Relaxed crystal structures

LiZrPS (R3m), relaxed in r2SCAN:
{"group": "R3m", "cell": {"a": 3.733, "c": 18.649}, "sites": [["Li", "3a", 0, 0, 0], ["Zr", "3a", 0, 0, 0.4908], ["S", "3a", 0, 0, 0.2415], ["P", "3a", 0, 0, 0.7484]]}
